Relaxed structures from a DFT study of RuO4 adsorbed on fluorinated monoclinic ZrO2(-111), with 18.0 F per nm²

They can include metastable forms and reference structures, such as a clean host or a free molecule. Learned potentials proposed many of the starting structures, and made any amorphous part.

A slab (F48O52RuZr36), relaxed in r2SCAN+rVV10 with the first 48 atoms held:
137
Lattice="11.9703 0 0 -4.9808 11.1149 0 0 0 28" pbc="T T F"
F 9.416 1.998 5.005
F 3.769 5.708 5.004
F -1.879 9.416 5
F 6.556 1.361 5.582
F 0.907 5.067 5.582
F 7.224 8.771 5.582
F 2.499 2.95 5.812
F 8.819 6.657 5.812
F 3.168 10.36 5.813
F -0.054 2.424 5.918
F 6.268 6.127 5.92
F 0.618 9.832 5.919
F 1.662 0.015 6.116
F 7.983 3.722 6.116
F 2.332 7.427 6.116
F 10.669 0.321 6.457
F 5.018 4.027 6.457
F -0.633 7.733 6.457
Zr 9.733 2.516 6.792
Zr 4.082 6.221 6.792
Zr -1.568 9.925 6.79
O 4.276 0.652 6.855
O -1.375 4.358 6.854
O 4.945 8.062 6.856
Zr 6.382 0.217 7.083
Zr 0.731 3.923 7.081
Zr 7.05 7.628 7.082
Zr 3.832 2.529 7.253
Zr -1.818 6.235 7.253
Zr 4.502 9.94 7.253
F 8.421 0.907 7.529
F 2.77 4.612 7.528
F -2.88 8.319 7.529
Zr 0.495 0.382 7.725
Zr 6.815 4.087 7.724
Zr 1.165 7.793 7.724
F 1.828 2.098 7.913
F 8.149 5.802 7.914
F 2.499 9.507 7.915
O 5.924 2.207 7.965
O 0.273 5.912 7.965
O 6.593 9.617 7.966
O -0.662 2.122 8.224
O 5.658 5.827 8.225
O 0.008 9.533 8.225
O 8.57 3.279 8.473
O 2.92 6.984 8.473
O -2.73 10.69 8.473
O 3.851 2.961 9.202
O -1.796 6.673 9.193
O 4.522 10.373 9.21
O 6.667 0.251 9.539
O 1.008 3.947 9.517
O 7.322 7.655 9.514
O 0.221 0.289 9.843
O 6.548 3.989 9.841
O 0.893 7.7 9.84
Zr 5.542 2.03 10.148
Zr -0.087 5.723 10.124
Zr 6.223 9.433 10.147
O 4.246 0.465 10.305
Zr -0.28 2.367 10.334
O -1.406 4.169 10.293
Zr 6.032 6.067 10.326
O 4.923 7.87 10.322
Zr 0.392 9.783 10.343
Zr 8.615 3.545 10.528
O 4.065 5.442 10.538
Zr 2.953 7.24 10.541
Zr -2.693 10.949 10.545
O 9.719 1.736 10.568
O -1.569 9.148 10.575
Zr -2.873 7.587 10.738
Zr 8.44 0.16 10.771
Zr 2.789 3.88 10.765
O 1.785 1.905 11.027
O 8.092 5.614 11.025
O 2.453 9.311 11.037
O 7.324 1.961 11.406
O 1.666 5.66 11.375
O -3.972 9.367 11.366
O 4.502 2.955 11.702
O -1.182 6.621 11.672
O 5.14 10.319 11.729
O -0.238 2.68 12.384
O 6.035 6.266 12.4
O 0.453 10.113 12.401
O 3.31 7.458 12.643
O 2.64 0.075 12.67
O 8.942 3.787 12.657
F 0.169 0.126 12.937
O 2.392 3.7 12.91
O -3.252 7.386 12.879
F 0.816 7.535 12.946
O 3.082 11.079 12.943
Zr 1.498 1.831 13.124
Zr 7.805 5.533 13.132
Zr 2.175 9.215 13.14
F 6.491 3.767 13.199
F -0.114 5 13.359
F 6.264 8.641 13.352
F 5.544 1.379 13.473
Zr -1.179 7.06 13.62
Zr 7.69 1.967 13.652
Zr 4.433 3.384 13.72
Zr 5.22 10.76 13.709
O 9.756 1.556 13.828
Zr 1.934 5.715 13.775
Zr -3.645 9.381 13.768
O -1.532 8.96 13.91
O 4.009 5.295 14.022
Zr -1.408 3.409 14.103
Zr 4.898 7.099 14.099
Zr -0.724 10.825 14.126
F 3.229 1.846 14.437
F -2.371 5.551 14.425
F 4.002 9.202 14.351
F 0.308 2.143 14.742
F 6.678 5.971 14.762
F 1.024 9.611 14.755
F 8.465 3.357 14.988
F 2.68 7.23 14.951
F 6.738 10.256 15.007
F -2.784 10.785 15.019
F 0.163 6.666 15.061
F 7.301 0.998 15.264
F 1.76 4.548 15.271
F 8.281 8.176 15.256
F 5.402 3.169 15.366
F 4.6 0.194 15.92
F -1.066 3.879 15.899
F 5.177 7.632 15.905
O 9.618 0.01 15.989
O 2.54 9.65 17.073
Ru 3.742 10.763 17.407
O 8.064 1.044 18.05
O 4.783 10.106 18.54

A slab (F48O52RuZr36), relaxed in r2SCAN+rVV10 with the first 48 atoms held:
137
Lattice="11.9703 0 0 -4.9808 11.1149 0 0 0 28" pbc="T T F"
F 9.416 1.998 5.005
F 3.769 5.708 5.004
F -1.879 9.416 5
F 6.556 1.361 5.582
F 0.907 5.067 5.582
F 7.224 8.771 5.582
F 2.499 2.95 5.812
F 8.819 6.657 5.812
F 3.168 10.36 5.813
F -0.054 2.424 5.918
F 6.268 6.127 5.92
F 0.618 9.832 5.919
F 1.662 0.015 6.116
F 7.983 3.722 6.116
F 2.332 7.427 6.116
F 10.669 0.321 6.457
F 5.018 4.027 6.457
F -0.633 7.733 6.457
Zr 9.733 2.516 6.792
Zr 4.082 6.221 6.792
Zr -1.568 9.925 6.79
O 4.276 0.652 6.855
O -1.375 4.358 6.854
O 4.945 8.062 6.856
Zr 6.382 0.217 7.083
Zr 0.731 3.923 7.081
Zr 7.05 7.628 7.082
Zr 3.832 2.529 7.253
Zr -1.818 6.235 7.253
Zr 4.502 9.94 7.253
F 8.421 0.907 7.529
F 2.77 4.612 7.528
F -2.88 8.319 7.529
Zr 0.495 0.382 7.725
Zr 6.815 4.087 7.724
Zr 1.165 7.793 7.724
F 1.828 2.098 7.913
F 8.149 5.802 7.914
F 2.499 9.507 7.915
O 5.924 2.207 7.965
O 0.273 5.912 7.965
O 6.593 9.617 7.966
O -0.662 2.122 8.224
O 5.658 5.827 8.225
O 0.008 9.533 8.225
O 8.57 3.279 8.473
O 2.92 6.984 8.473
O -2.73 10.69 8.473
O 3.854 2.961 9.197
O -1.798 6.675 9.193
O 4.522 10.376 9.213
O 6.667 0.246 9.533
O 1.004 3.944 9.505
O 7.32 7.66 9.517
O 0.222 0.289 9.843
O 6.545 3.988 9.84
O 0.894 7.701 9.838
Zr 5.559 2.019 10.13
Zr -0.093 5.724 10.121
Zr 6.217 9.437 10.15
O 4.251 0.465 10.308
Zr -0.283 2.364 10.333
O -1.404 4.168 10.293
Zr 6.035 6.07 10.33
O 4.919 7.871 10.323
Zr 0.391 9.777 10.338
Zr 8.61 3.545 10.538
Zr 2.954 7.237 10.54
Zr -2.693 10.951 10.543
O 9.724 1.738 10.569
O 4.069 5.438 10.55
O -1.575 9.149 10.565
Zr 2.772 3.882 10.743
Zr -2.877 7.59 10.74
Zr 8.439 0.171 10.784
O 1.783 1.909 11.029
O 8.091 5.618 11.021
O 2.459 9.308 11.036
O 7.33 1.956 11.396
O 1.663 5.657 11.358
O -3.974 9.373 11.372
O 4.481 2.942 11.677
O -1.175 6.628 11.673
O 5.137 10.332 11.738
O -0.236 2.668 12.392
O 6.051 6.31 12.402
O 0.431 10.054 12.395
O 8.981 3.817 12.648
O 2.652 0.084 12.667
O 3.309 7.437 12.656
F 0.168 0.134 12.941
O 2.405 3.705 12.896
O -3.244 7.391 12.881
O 3.061 11.087 12.944
F 6.502 3.804 12.981
F 0.837 7.511 12.959
Zr 1.51 1.834 13.133
Zr 7.824 5.537 13.136
Zr 2.178 9.216 13.129
F 5.536 1.303 13.355
F -0.098 4.997 13.361
F 6.257 8.658 13.358
Zr 4.486 3.371 13.632
Zr -1.161 7.059 13.622
Zr 7.603 1.979 13.736
Zr 5.204 10.778 13.718
Zr 1.954 5.694 13.784
Zr -3.66 9.384 13.772
O 9.704 1.565 13.881
O -1.55 8.95 13.946
O 4.052 5.25 14.037
Zr -1.415 3.401 14.08
Zr 4.91 7.088 14.094
Zr -0.728 10.805 14.112
F 3.996 9.2 14.345
F 3.283 1.881 14.432
F -2.359 5.568 14.435
F 0.317 2.141 14.743
F 1.021 9.589 14.749
F 6.667 5.909 14.76
F 8.409 3.415 14.967
F 2.74 7.165 14.985
F 6.732 10.278 15.008
F -2.791 10.815 15.005
F 5.787 2.994 15.089
F 0.183 6.659 15.066
F 7.323 0.882 15.278
F 1.768 4.528 15.275
F 8.234 8.18 15.257
F 4.619 0.218 15.892
F -1.099 3.857 15.888
F 5.238 7.661 15.883
O 4.649 11.079 16.036
O 2.64 9.44 17.038
Ru 3.792 10.585 17.433
O 8.047 0.795 18.153
O 4.872 9.917 18.523

A slab (F48O52RuZr36), relaxed in r2SCAN+rVV10 with the first 48 atoms held:
137
Lattice="11.9703 0 0 -4.9808 11.1149 0 0 0 28" pbc="T T F"
F 9.416 1.998 5.005
F 3.769 5.708 5.004
F -1.879 9.416 5
F 6.556 1.361 5.582
F 0.907 5.067 5.582
F 7.224 8.771 5.582
F 2.499 2.95 5.812
F 8.819 6.657 5.812
F 3.168 10.36 5.813
F -0.054 2.424 5.918
F 6.268 6.127 5.92
F 0.618 9.832 5.919
F 1.662 0.015 6.116
F 7.983 3.722 6.116
F 2.332 7.427 6.116
F 10.669 0.321 6.457
F 5.018 4.027 6.457
F -0.633 7.733 6.457
Zr 9.733 2.516 6.792
Zr 4.082 6.221 6.792
Zr -1.568 9.925 6.79
O 4.276 0.652 6.855
O -1.375 4.358 6.854
O 4.945 8.062 6.856
Zr 6.382 0.217 7.083
Zr 0.731 3.923 7.081
Zr 7.05 7.628 7.082
Zr 3.832 2.529 7.253
Zr -1.818 6.235 7.253
Zr 4.502 9.94 7.253
F 8.421 0.907 7.529
F 2.77 4.612 7.528
F -2.88 8.319 7.529
Zr 0.495 0.382 7.725
Zr 6.815 4.087 7.724
Zr 1.165 7.793 7.724
F 1.828 2.098 7.913
F 8.149 5.802 7.914
F 2.499 9.507 7.915
O 5.924 2.207 7.965
O 0.273 5.912 7.965
O 6.593 9.617 7.966
O -0.662 2.122 8.224
O 5.658 5.827 8.225
O 0.008 9.533 8.225
O 8.57 3.279 8.473
O 2.92 6.984 8.473
O -2.73 10.69 8.473
O 3.851 2.961 9.202
O -1.796 6.673 9.193
O 4.522 10.373 9.21
O 6.667 0.25 9.539
O 1.008 3.947 9.516
O 7.322 7.655 9.514
O 0.221 0.289 9.843
O 6.548 3.989 9.841
O 0.893 7.7 9.84
Zr 5.543 2.03 10.148
Zr -0.087 5.723 10.124
Zr 6.223 9.433 10.146
O 4.246 0.465 10.305
Zr -0.28 2.367 10.333
O -1.406 4.169 10.293
Zr 6.033 6.067 10.326
O 4.923 7.87 10.322
Zr 0.392 9.783 10.343
Zr 8.615 3.545 10.528
O 4.065 5.443 10.538
Zr 2.953 7.24 10.541
Zr -2.692 10.95 10.545
O 9.719 1.736 10.567
O -1.569 9.148 10.575
Zr -2.873 7.587 10.738
Zr 8.44 0.16 10.771
Zr 2.789 3.88 10.765
O 1.785 1.906 11.027
O 8.092 5.614 11.025
O 2.453 9.311 11.038
O 7.324 1.96 11.406
O 1.666 5.661 11.375
O -3.972 9.367 11.366
O 4.501 2.955 11.701
O -1.182 6.621 11.672
O 5.141 10.32 11.728
O -0.238 2.68 12.385
O 6.035 6.266 12.4
O 0.453 10.113 12.401
O 3.311 7.458 12.643
O 2.641 0.076 12.669
O 8.943 3.787 12.656
F 0.169 0.126 12.937
O 2.392 3.701 12.91
O -3.252 7.385 12.88
F 0.816 7.535 12.946
O 3.082 11.079 12.944
Zr 1.498 1.831 13.124
Zr 7.805 5.533 13.132
Zr 2.175 9.214 13.141
F 6.491 3.767 13.194
F -0.114 5 13.359
F 6.264 8.641 13.351
F 5.543 1.378 13.472
Zr -1.179 7.06 13.62
Zr 7.689 1.967 13.653
Zr 4.433 3.384 13.718
Zr 5.22 10.76 13.709
O 9.755 1.556 13.832
Zr 1.934 5.715 13.775
Zr -3.645 9.381 13.767
O -1.533 8.96 13.912
O 4.009 5.295 14.024
Zr -1.408 3.408 14.102
Zr 4.899 7.098 14.098
Zr -0.724 10.825 14.125
F 3.23 1.847 14.438
F -2.371 5.552 14.425
F 4.002 9.202 14.351
F 0.308 2.143 14.743
F 6.678 5.97 14.762
F 1.023 9.612 14.755
F 8.462 3.36 14.986
F 2.678 7.231 14.95
F 6.737 10.256 15.007
F -2.785 10.786 15.018
F 0.163 6.665 15.061
F 7.301 0.997 15.264
F 1.758 4.549 15.27
F 8.278 8.177 15.256
F 5.408 3.168 15.362
F 4.598 0.195 15.919
F -1.068 3.878 15.899
F 5.176 7.631 15.904
O 9.618 0.007 15.993
O 2.556 9.626 17.075
Ru 3.751 10.746 17.411
O 8.065 1.018 18.065
O 4.801 10.089 18.537

A slab (F48O52RuZr36), relaxed in r2SCAN+rVV10 with the first 48 atoms held:
137
Lattice="11.9703 0 0 -4.9808 11.1149 0 0 0 28" pbc="T T F"
F 9.416 1.998 5.005
F 3.769 5.708 5.004
F -1.879 9.416 5
F 6.556 1.361 5.582
F 0.907 5.067 5.582
F 7.224 8.771 5.582
F 2.499 2.95 5.812
F 8.819 6.657 5.812
F 3.168 10.36 5.813
F -0.054 2.424 5.918
F 6.268 6.127 5.92
F 0.618 9.832 5.919
F 1.662 0.015 6.116
F 7.983 3.722 6.116
F 2.332 7.427 6.116
F 10.669 0.321 6.457
F 5.018 4.027 6.457
F -0.633 7.733 6.457
Zr 9.733 2.516 6.792
Zr 4.082 6.221 6.792
Zr -1.568 9.925 6.79
O 4.276 0.652 6.855
O -1.375 4.358 6.854
O 4.945 8.062 6.856
Zr 6.382 0.217 7.083
Zr 0.731 3.923 7.081
Zr 7.05 7.628 7.082
Zr 3.832 2.529 7.253
Zr -1.818 6.235 7.253
Zr 4.502 9.94 7.253
F 8.421 0.907 7.529
F 2.77 4.612 7.528
F -2.88 8.319 7.529
Zr 0.495 0.382 7.725
Zr 6.815 4.087 7.724
Zr 1.165 7.793 7.724
F 1.828 2.098 7.913
F 8.149 5.802 7.914
F 2.499 9.507 7.915
O 5.924 2.207 7.965
O 0.273 5.912 7.965
O 6.593 9.617 7.966
O -0.662 2.122 8.224
O 5.658 5.827 8.225
O 0.008 9.533 8.225
O 8.57 3.279 8.473
O 2.92 6.984 8.473
O -2.73 10.69 8.473
O 3.854 2.961 9.197
O -1.798 6.675 9.193
O 4.522 10.376 9.213
O 6.667 0.246 9.533
O 1.004 3.944 9.505
O 7.32 7.661 9.516
O 0.222 0.289 9.843
O 6.545 3.988 9.84
O 0.894 7.701 9.838
Zr 5.559 2.02 10.13
Zr -0.093 5.724 10.121
Zr 6.217 9.437 10.15
O 4.251 0.465 10.308
Zr -0.283 2.364 10.333
O -1.404 4.168 10.293
Zr 6.035 6.07 10.33
O 4.919 7.871 10.322
Zr 0.391 9.777 10.338
Zr 8.61 3.545 10.538
Zr 2.954 7.237 10.54
Zr -2.693 10.951 10.543
O 9.723 1.738 10.568
O 4.069 5.438 10.551
O -1.575 9.15 10.565
Zr 2.772 3.882 10.743
Zr -2.877 7.59 10.74
Zr 8.438 0.171 10.784
O 1.783 1.909 11.029
O 8.091 5.619 11.021
O 2.459 9.308 11.036
O 7.329 1.957 11.396
O 1.663 5.657 11.358
O -3.974 9.373 11.372
O 4.48 2.942 11.677
O -1.175 6.628 11.674
O 5.136 10.332 11.738
O -0.235 2.669 12.392
O 6.051 6.311 12.402
O 0.431 10.053 12.396
O 8.98 3.818 12.649
O 2.651 0.084 12.668
O 3.31 7.438 12.656
F 0.168 0.134 12.941
O 2.405 3.705 12.896
O -3.244 7.392 12.881
O 3.061 11.087 12.943
F 6.501 3.804 12.981
F 0.837 7.51 12.959
Zr 1.51 1.834 13.134
Zr 7.823 5.538 13.135
Zr 2.178 9.216 13.129
F 5.536 1.303 13.354
F -0.098 4.997 13.361
F 6.257 8.659 13.358
Zr 4.486 3.371 13.632
Zr -1.161 7.058 13.622
Zr 7.603 1.979 13.736
Zr 5.204 10.778 13.717
Zr 1.954 5.694 13.784
Zr -3.66 9.384 13.773
O 9.704 1.565 13.878
O -1.549 8.95 13.947
O 4.052 5.25 14.037
Zr -1.415 3.401 14.08
Zr 4.91 7.088 14.095
Zr -0.727 10.804 14.112
F 3.996 9.202 14.347
F 3.283 1.881 14.432
F -2.359 5.569 14.435
F 0.316 2.14 14.743
F 1.022 9.589 14.75
F 6.667 5.91 14.76
F 8.411 3.413 14.968
F 2.741 7.165 14.985
F 6.733 10.279 15.008
F -2.791 10.814 15.006
F 5.79 2.992 15.087
F 0.183 6.659 15.067
F 7.324 0.881 15.277
F 1.768 4.527 15.275
F 8.233 8.18 15.257
F 4.621 0.22 15.891
F -1.099 3.857 15.887
F 5.238 7.66 15.883
O 4.653 11.085 16.036
O 2.653 9.434 17.038
Ru 3.792 10.593 17.432
O 8.033 0.799 18.143
O 4.873 9.941 18.53

A slab (F48O52RuZr36), relaxed in r2SCAN+rVV10 with the first 48 atoms held:
137
Lattice="11.9703 0 0 -4.9808 11.1149 0 0 0 28" pbc="T T F"
F 9.416 1.998 5.005
F 3.769 5.708 5.004
F -1.879 9.416 5
F 6.556 1.361 5.582
F 0.907 5.067 5.582
F 7.224 8.771 5.582
F 2.499 2.95 5.812
F 8.819 6.657 5.812
F 3.168 10.36 5.813
F -0.054 2.424 5.918
F 6.268 6.127 5.92
F 0.618 9.832 5.919
F 1.662 0.015 6.116
F 7.983 3.722 6.116
F 2.332 7.427 6.116
F 10.669 0.321 6.457
F 5.018 4.027 6.457
F -0.633 7.733 6.457
Zr 9.733 2.516 6.792
Zr 4.082 6.221 6.792
Zr -1.568 9.925 6.79
O 4.276 0.652 6.855
O -1.375 4.358 6.854
O 4.945 8.062 6.856
Zr 6.382 0.217 7.083
Zr 0.731 3.923 7.081
Zr 7.05 7.628 7.082
Zr 3.832 2.529 7.253
Zr -1.818 6.235 7.253
Zr 4.502 9.94 7.253
F 8.421 0.907 7.529
F 2.77 4.612 7.528
F -2.88 8.319 7.529
Zr 0.495 0.382 7.725
Zr 6.815 4.087 7.724
Zr 1.165 7.793 7.724
F 1.828 2.098 7.913
F 8.149 5.802 7.914
F 2.499 9.507 7.915
O 5.924 2.207 7.965
O 0.273 5.912 7.965
O 6.593 9.617 7.966
O -0.662 2.122 8.224
O 5.658 5.827 8.225
O 0.008 9.533 8.225
O 8.57 3.279 8.473
O 2.92 6.984 8.473
O -2.73 10.69 8.473
O 3.854 2.961 9.196
O -1.798 6.676 9.194
O 4.522 10.376 9.212
O 6.665 0.243 9.532
O 1.005 3.943 9.504
O 7.32 7.661 9.516
O 0.222 0.289 9.843
O 6.545 3.989 9.84
O 0.894 7.702 9.839
Zr 5.56 2.019 10.13
Zr -0.093 5.723 10.121
Zr 6.218 9.437 10.148
O 4.252 0.463 10.312
Zr -0.284 2.363 10.331
O -1.402 4.167 10.288
Zr 6.036 6.07 10.331
O 4.92 7.873 10.323
Zr 0.391 9.775 10.342
Zr 8.61 3.544 10.538
Zr 2.953 7.24 10.541
Zr -2.691 10.95 10.543
O 9.723 1.738 10.568
O 4.07 5.44 10.554
O -1.575 9.148 10.568
Zr 2.772 3.884 10.741
Zr -2.878 7.588 10.741
Zr 8.435 0.171 10.783
O 1.783 1.907 11.028
O 8.09 5.619 11.021
O 2.458 9.309 11.042
O 7.328 1.955 11.391
O 1.663 5.659 11.358
O -3.975 9.372 11.373
O 4.478 2.942 11.674
O -1.175 6.627 11.673
O 5.139 10.336 11.736
O -0.238 2.66 12.391
O 6.058 6.317 12.403
O 0.433 10.051 12.403
O 8.996 3.826 12.639
O 2.648 0.078 12.67
O 3.31 7.44 12.655
O 2.403 3.705 12.894
O -3.242 7.391 12.886
O 3.066 11.086 12.946
F 0.164 0.128 12.959
F 6.501 3.806 12.972
F 0.837 7.511 12.96
Zr 1.511 1.832 13.132
Zr 7.829 5.532 13.14
Zr 2.179 9.214 13.142
F 5.529 1.303 13.349
F -0.095 4.994 13.361
F 6.26 8.673 13.366
Zr 4.484 3.374 13.626
Zr -1.16 7.062 13.62
Zr 5.186 10.78 13.71
Zr 7.591 1.976 13.754
Zr 1.954 5.695 13.783
Zr -3.659 9.388 13.769
O 9.701 1.569 13.901
O 4.05 5.253 14.034
O -1.553 8.952 13.955
Zr -1.417 3.404 14.073
Zr 4.914 7.088 14.089
Zr -0.727 10.806 14.116
F 3.283 1.882 14.428
F -2.349 5.57 14.44
F 4.002 9.199 14.353
F 0.324 2.151 14.742
F 6.671 5.9 14.758
F 1.025 9.591 14.762
F 8.387 3.447 14.946
F 2.731 7.173 14.979
F 6.717 10.292 15.032
F -2.804 10.821 15.006
F 5.785 2.994 15.082
F 0.178 6.657 15.068
F 7.316 0.891 15.276
F 1.765 4.53 15.276
F 8.219 8.197 15.263
F 4.604 0.22 15.895
F -1.138 3.808 15.901
F 5.245 7.63 15.879
O 4.593 11.069 16.07
O -0.222 1.027 17.423
Ru 5.483 11.074 17.536
O 6.056 9.542 17.884
O 9.446 0.451 18.771
